Relaxed point defects in GaAlSb2 (P-4m2)

Each is one defect in a periodic cell, named by the atoms that it adds and removes. Nearby atoms may have rearranged, and its site needn't be the most stable one. Unless it was free, the lattice is the bulk crystal's, which may come from another functional.

Sb in place of one Ga atom (Al24Ga23Sb49, charge +2), relaxed in r2SCAN+rVV10:
96
Lattice="8.676 0 -12.2557 4.338 13.014 -6.1279 8.676 4.338 12.2557" pbc="T T T"
Sb 10.858 8.669 -13.771
Sb 10.851 13.014 -13.755
Sb 15.179 13.01 -13.753
Ga 13.023 8.675 -12.245
Ga 13.014 13.011 -12.228
Sb 8.684 6.53 -10.722
Sb 13.021 6.512 -10.727
Sb 13.021 10.842 -10.725
Sb 8.691 10.853 -10.735
Sb 17.342 15.192 -10.739
Sb 8.675 2.344 -10.627
Al 10.915 2.155 -9.152
Al 10.858 6.504 -9.193
Al 10.854 10.833 -9.189
Al 15.191 10.836 -9.192
Al 15.185 15.17 -9.187
Sb 6.669 13.007 -7.755
Sb 10.856 8.672 -7.65
Sb 15.187 8.672 -7.654
Sb 10.866 13.009 -7.658
Sb 15.179 13.007 -7.655
Sb 6.517 4.347 -7.64
Sb 10.847 4.343 -7.646
Sb 6.529 8.653 -7.65
Ga 8.685 4.334 -6.12
Ga 13.031 4.337 -6.137
Ga 8.698 8.659 -6.129
Ga 13.026 8.679 -6.135
Ga 8.754 13.013 -6.073
Ga 13.026 13.009 -6.12
Ga 17.333 12.996 -6.133
Sb 4.352 2.168 -4.607
Sb 8.679 2.176 -4.598
Sb 4.347 6.495 -4.594
Sb 8.683 6.506 -4.601
Sb 13.01 6.508 -4.614
Sb 8.702 10.829 -4.605
Sb 13.019 10.844 -4.608
Sb 17.351 10.843 -4.606
Sb 13.022 15.183 -4.607
Sb 17.337 15.166 -4.61
Sb 4.342 10.683 -4.508
Al 6.513 2.169 -3.059
Al 6.521 6.501 -3.063
Al 10.851 6.507 -3.064
Al 15.194 6.566 -3.11
Al 10.868 10.84 -3.055
Al 15.184 10.852 -3.073
Al 10.866 15.175 -3.059
Al 15.175 15.176 -3.057
Al 6.58 10.847 -3.025
Al 19.457 15.189 -3.026
Sb 15.022 4.333 -1.624
Sb 6.517 4.336 -1.523
Sb 10.826 4.335 -1.534
Sb 2.189 4.353 -1.522
Sb 6.508 8.665 -1.516
Sb 10.841 8.672 -1.525
Sb 15.164 8.688 -1.523
Sb 10.846 13.011 -1.522
Sb 15.184 13.011 -1.522
Ga 17.351 8.754 -0.06
Sb 0.003 0.002 0.003
Ga 8.672 4.337 0.014
Ga 4.359 4.355 -0.003
Ga 8.684 8.675 0.003
Ga 12.998 8.689 -0.004
Ga 8.69 13.006 0.006
Ga 13.015 13.002 -0.012
Ga 17.35 13.016 -0.011
Ga 12.934 4.337 0.054
Sb 4.36 2.192 1.522
Sb 8.679 6.512 1.521
Sb 12.997 6.528 1.519
Sb 8.677 10.845 1.523
Sb 13.014 10.853 1.522
Sb 13.015 15.188 1.496
Al 15.18 10.829 3.049
Al 10.855 15.112 3.019
Al 15.175 15.106 3.018
Al 6.515 6.507 3.06
Al 10.833 6.505 3.069
Al 15.116 6.498 3.104
Al 10.846 10.825 3.052
Sb 6.509 4.339 4.592
Sb 10.846 4.337 4.599
Sb 10.846 8.673 4.604
Sb 10.824 12.994 4.602
Ga 8.675 4.337 6.102
Ga 12.999 4.337 6.125
Ga 8.676 8.686 6.112
Ga 13.009 8.668 6.117
Ga 13.012 12.936 6.063
Sb 8.679 6.507 7.623
Al 10.837 6.568 9.148
Al 10.841 10.851 9.178

One interstitial Al atom (Al25Ga24Sb48, charge +3), relaxed in r2SCAN+rVV10:
97
Lattice="8.676 0 -12.2557 4.338 13.014 -6.1279 8.676 4.338 12.2557" pbc="T T T"
Sb 10.863 12.976 -13.756
Sb 15.19 12.98 -13.755
Sb 10.852 8.676 -13.741
Ga 13.042 8.689 -12.25
Ga 13.025 13.012 -12.231
Sb 8.63 2.168 -10.694
Sb 8.681 6.548 -10.699
Sb 13.019 6.544 -10.698
Sb 13.03 10.848 -10.719
Sb 8.702 10.853 -10.735
Sb 17.356 15.181 -10.711
Al 10.851 6.511 -9.175
Al 10.863 10.818 -9.192
Al 15.198 10.828 -9.182
Al 15.194 15.162 -9.172
Al 10.85 2.162 -9.091
Sb 6.518 12.955 -7.676
Sb 10.893 13.006 -7.672
Sb 6.524 4.349 -7.625
Sb 10.851 4.363 -7.627
Sb 6.511 8.648 -7.618
Sb 10.862 8.676 -7.637
Sb 15.182 8.662 -7.647
Sb 15.19 12.994 -7.643
Ga 8.687 4.328 -6.099
Ga 13.016 4.324 -6.096
Ga 8.702 8.651 -6.13
Ga 13.029 8.663 -6.12
Ga 8.777 12.916 -6.12
Ga 13.038 12.985 -6.116
Ga 17.347 13.002 -6.12
Ga 21.609 17.258 -6.122
Sb 4.373 2.164 -4.622
Sb 8.696 2.167 -4.593
Sb 4.358 6.486 -4.607
Sb 8.69 6.505 -4.59
Sb 13.01 6.506 -4.597
Sb 4.343 10.797 -4.573
Sb 8.682 10.8 -4.57
Sb 13.025 10.83 -4.597
Sb 17.335 10.819 -4.612
Sb 13.03 15.176 -4.623
Sb 17.35 15.166 -4.598
Al 6.525 2.158 -3.073
Al 6.519 6.511 -3.062
Al 15.175 6.49 -3.07
Al 10.872 10.821 -3.057
Al 15.186 10.847 -3.056
Al 19.518 10.95 -3.144
Al 15.188 15.168 -3.056
Al 19.506 15.161 -3.065
Al 10.854 6.492 -3.049
Al 6.513 10.822 -3.046
Al 10.986 15.166 -2.957
Sb 6.551 4.328 -1.542
Sb 10.849 4.323 -1.519
Sb 15.15 4.328 -1.538
Sb 2.166 4.362 -1.539
Sb 6.523 8.663 -1.507
Sb 10.844 8.662 -1.515
Sb 15.147 8.661 -1.543
Sb 10.832 12.979 -1.499
Sb 15.171 13.009 -1.517
Al 2.17 2.144 0.016
Ga 8.698 4.348 0.015
Ga 13 4.308 0.011
Ga 4.43 4.417 0.004
Ga 8.689 8.676 0.014
Ga 12.999 8.686 0.008
Ga 17.259 8.755 0.012
Ga 8.676 13.012 0.036
Ga 13.017 13.003 0.006
Ga 17.328 13.018 -0.009
Sb 8.691 6.512 1.53
Sb 13.011 6.502 1.5
Sb 8.683 10.839 1.534
Sb 13.009 10.848 1.529
Sb 12.995 15.192 1.516
Sb 4.391 2.166 1.555
Al 15.186 15.028 2.972
Al 6.535 6.5 3.067
Al 10.854 6.496 3.069
Al 10.847 10.833 3.069
Al 15.165 10.832 3.061
Al 10.848 15.151 3.078
Al 15.049 6.491 3.17
Sb 6.496 4.349 4.624
Sb 10.847 4.329 4.596
Sb 10.845 8.665 4.598
Sb 10.828 12.995 4.616
Ga 8.693 4.333 6.115
Ga 12.999 4.332 6.112
Ga 8.68 8.66 6.105
Ga 12.997 8.664 6.112
Ga 12.984 12.992 6.118
Sb 8.652 6.503 7.641
Al 10.851 6.488 9.099

Ga in place of one Sb atom (Al24Ga25Sb47, charge -2), relaxed in r2SCAN+rVV10:
96
Lattice="8.676 0 -12.2557 4.338 13.014 -6.1279 8.676 4.338 12.2557" pbc="T T T"
Al 10.879 10.85 -15.321
Sb 10.84 8.677 -13.785
Sb 10.833 13.037 -13.799
Sb 15.192 13.044 -13.81
Ga 13.012 8.666 -12.261
Ga 8.694 13.006 -12.259
Ga 13.016 13.011 -12.296
Ga 8.683 8.659 -12.233
Ga 8.676 0.227 -12.101
Ga 8.681 4.114 -12.107
Sb 8.676 6.465 -10.772
Ga 8.677 2.176 -10.665
Sb 13.002 6.498 -10.737
Sb 8.673 10.846 -10.728
Sb 13.018 10.853 -10.745
Sb 17.359 15.182 -10.744
Al 6.655 2.156 -9.302
Al 10.704 2.165 -9.309
Al 6.536 6.493 -9.196
Al 10.817 6.489 -9.2
Al 10.85 10.842 -9.198
Al 15.186 10.838 -9.2
Al 6.515 10.861 -9.176
Sb 6.501 4.304 -7.681
Sb 10.854 4.303 -7.681
Sb 6.503 8.671 -7.656
Sb 10.849 8.67 -7.659
Sb 15.185 8.67 -7.651
Sb 10.842 13.017 -7.656
Sb 15.193 13.015 -7.659
Sb 6.459 13.015 -7.63
Ga 8.677 4.343 -6.169
Ga 4.366 4.344 -6.134
Ga 12.992 4.344 -6.139
Ga 4.346 8.698 -6.107
Ga 8.676 8.687 -6.134
Ga 13.012 8.672 -6.127
Ga 8.651 13.044 -6.147
Ga 13.016 13.017 -6.141
Ga 17.364 13.019 -6.127
Sb 4.337 2.173 -4.612
Sb 8.681 2.174 -4.627
Sb 4.34 6.516 -4.607
Sb 8.679 6.509 -4.62
Sb 13.027 6.509 -4.599
Sb 4.343 10.897 -4.64
Sb 8.669 10.867 -4.614
Sb 13.017 10.855 -4.608
Sb 17.357 10.851 -4.601
Sb 13.031 15.189 -4.606
Sb 17.372 15.2 -4.609
Al 6.514 2.166 -3.082
Al 10.846 2.169 -3.083
Al 2.182 6.489 -3.055
Al 6.512 6.503 -3.071
Al 10.846 6.506 -3.075
Al 10.839 10.842 -3.074
Al 15.183 10.821 -3.056
Al 6.486 10.854 -3.072
Al 15.204 15.179 -3.067
Al 2.188 2.167 -3.04
Al 15.179 6.506 -3.033
Sb 2.125 4.343 -1.507
Sb 6.503 4.334 -1.528
Sb 10.856 4.337 -1.531
Sb 15.23 4.336 -1.501
Sb 6.51 8.679 -1.53
Sb 10.854 8.675 -1.524
Sb 15.231 8.679 -1.501
Sb 10.846 13.014 -1.525
Sb 15.193 13.01 -1.524
Ga 4.313 4.316 -0.02
Ga 8.681 4.336 -0.015
Ga 13.039 4.362 -0.016
Ga 8.68 8.671 -0.007
Ga 13.041 8.653 -0.014
Ga 8.656 13.003 -0.015
Ga 13.02 13.01 -0.001
Sb 4.325 2.178 1.546
Sb 8.67 6.505 1.523
Sb 13.035 6.511 1.548
Sb 8.689 10.843 1.526
Sb 13.029 10.838 1.519
Sb 13.018 15.184 1.53
Al 6.508 2.166 3.046
Al 10.853 6.5 3.05
Al 6.494 6.497 3.056
Al 10.861 10.837 3.065
Al 10.84 15.201 3.072
Sb 6.505 4.332 4.607
Sb 10.846 4.337 4.609
Sb 10.854 8.668 4.609
Sb 10.857 13.016 4.602
Ga 8.677 4.341 6.135
Ga 8.683 8.668 6.135
Sb 8.679 6.51 7.672
